Relaxed structures: P-43m Cu3TaSe4(110) on R-3m RbLaO2(10-14)

2 cells of Cu3TaSe4(110) on 3 of RbLaO2(10-14), with [1-10] along [20-2-1]; the film is strained by −0.6% and −2.1% in the plane and +1.3% along its normal. The learned potential PET-MAD placed the film on the substrate, for up to three pairs of terminations. DFT then relaxed up to 6 Å on each side of the interface, with the rest of the substrate held and the rest of the film rigid, and the same atoms of each slab alone.

The interface (30 Cu, 21 La, 42 O, 21 Rb, 40 Se and 10 Ta atoms), relaxed in r2SCAN+rVV10:
164
Lattice="0 7.7844 0 -11.1671 0 0 0 0 53.76" pbc="T T F"
Rb -11.164 4.903 7.4
Rb -7.441 4.903 7.4
Rb -3.719 4.903 7.4
O -9.307 7.276 7.602
O -5.585 7.276 7.602
O -1.862 7.276 7.602
La -7.446 0.943 7.717
La -3.724 0.943 7.717
La -0.002 0.943 7.717
O -9.306 2.611 7.9
O -5.584 2.611 7.9
O -1.861 2.611 7.9
O -11.164 1.218 10.042
O -7.442 1.218 10.042
O -3.72 1.218 10.042
La -9.309 2.841 10.268
La -5.586 2.841 10.268
La -1.864 2.841 10.268
Rb -9.303 6.656 10.336
Rb -5.58 6.656 10.336
Rb -1.858 6.656 10.336
O -7.444 4.396 10.547
O -3.722 4.396 10.547
O 0 4.396 10.547
O -9.306 2.97 12.759
O -5.583 2.97 12.759
O -1.861 2.97 12.759
Rb -7.445 0.664 12.997
Rb -3.722 0.664 12.997
Rb 0 0.664 12.997
La -7.445 4.557 12.997
La -3.722 4.557 12.997
La 0 4.557 12.997
O -9.306 6.144 13.235
O -5.583 6.144 13.235
O -1.861 6.144 13.235
O -7.445 4.75 15.447
O -3.722 4.75 15.447
O 0 4.75 15.447
Rb -9.306 2.445 15.685
Rb -5.583 2.445 15.685
Rb -1.861 2.445 15.685
La -9.306 6.337 15.685
La -5.583 6.337 15.685
La -1.861 6.337 15.685
O -7.445 0.139 15.923
O -3.722 0.139 15.923
O 0 0.139 15.923
O -9.306 6.53 18.135
O -5.583 6.53 18.135
O -1.861 6.53 18.135
La -7.445 0.332 18.373
La -3.722 0.332 18.373
La 0 0.332 18.373
Rb -7.445 4.224 18.373
Rb -3.722 4.224 18.373
Rb 0 4.224 18.373
O -9.306 1.919 18.611
O -5.583 1.919 18.611
O -1.861 1.919 18.611
O -7.463 0.538 20.783
O -3.708 0.537 20.815
O -0.01 0.518 20.833
La -9.305 2.072 21.086
La -5.593 2.056 21.065
La -1.87 2.083 21.079
Rb -5.621 6.056 21.082
Rb -1.889 6.095 21.141
Rb -9.253 6.094 21.206
O -3.714 3.731 21.332
O -0.007 3.78 21.349
O -7.472 3.71 21.412
O -5.575 2.299 23.399
O -9.36 2.359 23.432
O -1.854 2.397 23.455
La -7.382 3.806 23.741
La -3.807 3.947 23.653
La -0.012 3.887 23.66
O -5.649 5.375 23.735
Rb -11.117 0.099 24.35
O -1.897 5.489 24.263
Rb -3.717 0.193 24.351
O -9.303 5.396 24.379
Rb -7.329 7.646 24.703
Cu -2.054 5.28 26.056
Cu -9.232 4.799 26.167
Se -5.047 2.88 26.382
Se -10.629 2.789 26.474
Se -7.854 5.081 28.103
Ta -3.55 3.056 28.236
Se -2.195 1.051 28.291
Ta -9.15 3.001 28.333
Cu -6.39 3.098 28.344
Se -2.051 5.05 28.317
Se -7.705 1.067 28.363
Cu -0.788 2.983 28.481
Cu -9.094 1.113 30.33
Cu -3.522 1.148 30.292
Se -4.932 3.111 30.265
Cu -9.098 5.036 30.251
Cu -3.531 5.046 30.274
Se -10.547 6.965 30.301
Se -4.967 6.981 30.301
Se -10.5 3.071 30.386
Se -7.713 1.17 32.298
Se -2.129 1.17 32.298
Se -7.72 4.964 32.299
Se -2.137 4.964 32.299
Ta -9.131 6.961 32.298
Cu -6.335 6.957 32.301
Ta -3.547 6.961 32.298
Cu -0.751 6.957 32.301
Cu -9.089 1.122 34.308
Cu -3.506 1.122 34.308
Se -10.532 3.067 34.318
Se -4.949 3.067 34.318
Cu -9.092 5.013 34.312
Cu -3.509 5.013 34.312
Se -10.532 6.961 34.303
Se -4.949 6.961 34.303
Se -7.72 1.072 36.323
Se -2.137 1.072 36.323
Ta -9.131 3.069 36.322
Cu -6.335 3.065 36.324
Ta -3.547 3.069 36.322
Cu -0.751 3.065 36.324
Se -7.713 5.062 36.322
Se -2.129 5.062 36.322
Cu -9.092 1.121 38.336
Cu -3.509 1.121 38.336
Se -10.532 3.068 38.326
Se -4.949 3.068 38.326
Cu -9.089 5.014 38.332
Cu -3.506 5.014 38.332
Se -10.532 6.959 38.341
Se -4.949 6.959 38.341
Se -7.713 1.17 40.345
Se -2.129 1.17 40.345
Se -7.72 4.964 40.347
Se -2.137 4.964 40.347
Ta -9.131 6.961 40.345
Cu -6.335 6.957 40.348
Ta -3.547 6.961 40.345
Cu -0.751 6.957 40.348
Cu -9.146 4.977 42.315
Cu -3.562 4.977 42.315
Se -10.537 6.96 42.343
Se -4.953 6.96 42.343
Cu -9.031 1.094 42.386
Cu -3.448 1.094 42.386
Se -10.527 3.016 42.402
Se -4.943 3.016 42.402
Se -7.71 5.117 44.255
Se -2.126 5.117 44.255
Se -7.725 1.105 44.426
Se -2.142 1.105 44.426
Ta -9.133 3.058 44.416
Cu -6.342 3.099 44.384
Ta -3.549 3.058 44.416
Cu -0.758 3.099 44.384
Cu -9.365 5.184 45.883
Cu -3.782 5.184 45.883
Se -10.587 3.295 46.396
Se -5.004 3.295 46.396

The strained slab of P-43m Cu3TaSe4(110) alone (30 Cu, 40 Se and 10 Ta atoms), relaxed in r2SCAN+rVV10:
80
Lattice="0 7.7844 0 -11.1671 0 0 0 0 33.6" pbc="T T F"
Se -10.6 3.258 6.732
Se -5.017 3.258 6.732
Cu -9.351 5.146 7.202
Cu -3.768 5.146 7.202
Se -7.775 1.105 8.692
Se -2.191 1.105 8.692
Ta -9.175 3.064 8.734
Cu -6.38 3.093 8.737
Ta -3.591 3.064 8.734
Cu -0.797 3.093 8.737
Se -7.739 5.116 8.868
Se -2.156 5.116 8.868
Cu -9.089 1.106 10.73
Cu -3.506 1.106 10.73
Se -10.586 3.018 10.741
Se -5.003 3.018 10.741
Cu -9.186 4.968 10.802
Cu -3.602 4.968 10.802
Se -10.577 6.956 10.778
Se -4.994 6.956 10.778
Se -7.753 1.165 12.775
Se -2.169 1.165 12.775
Se -7.76 4.96 12.777
Se -2.177 4.96 12.777
Ta -9.17 6.957 12.775
Cu -6.375 6.952 12.778
Ta -3.587 6.957 12.775
Cu -0.791 6.952 12.778
Cu -9.129 1.117 14.786
Cu -3.546 1.117 14.786
Se -10.572 3.062 14.795
Se -4.988 3.062 14.795
Cu -9.132 5.008 14.79
Cu -3.548 5.008 14.79
Se -10.572 6.956 14.78
Se -4.988 6.956 14.78
Se -7.76 1.067 16.801
Se -2.177 1.067 16.801
Ta -9.17 3.065 16.799
Cu -6.375 3.06 16.802
Ta -3.587 3.065 16.799
Cu -0.791 3.06 16.802
Se -7.753 5.058 16.799
Se -2.169 5.058 16.799
Cu -9.132 1.116 18.813
Cu -3.548 1.116 18.813
Se -10.572 3.064 18.804
Se -4.988 3.064 18.804
Cu -9.129 5.01 18.809
Cu -3.546 5.01 18.809
Se -10.572 6.954 18.819
Se -4.988 6.954 18.819
Se -7.753 1.165 20.823
Se -2.169 1.165 20.823
Se -7.76 4.96 20.824
Se -2.177 4.96 20.824
Ta -9.17 6.957 20.823
Cu -6.375 6.952 20.826
Ta -3.587 6.957 20.823
Cu -0.791 6.952 20.826
Cu -9.185 4.973 22.793
Cu -3.602 4.973 22.793
Se -10.577 6.956 22.821
Se -4.993 6.956 22.821
Cu -9.071 1.09 22.863
Cu -3.488 1.09 22.863
Se -10.566 3.011 22.88
Se -4.983 3.011 22.88
Se -7.75 5.112 24.732
Se -2.166 5.112 24.732
Se -7.765 1.101 24.904
Se -2.181 1.101 24.904
Ta -9.173 3.053 24.893
Cu -6.382 3.094 24.861
Ta -3.589 3.053 24.893
Cu -0.798 3.094 24.861
Cu -9.405 5.179 26.36
Cu -3.822 5.179 26.36
Se -10.627 3.29 26.873
Se -5.043 3.29 26.873
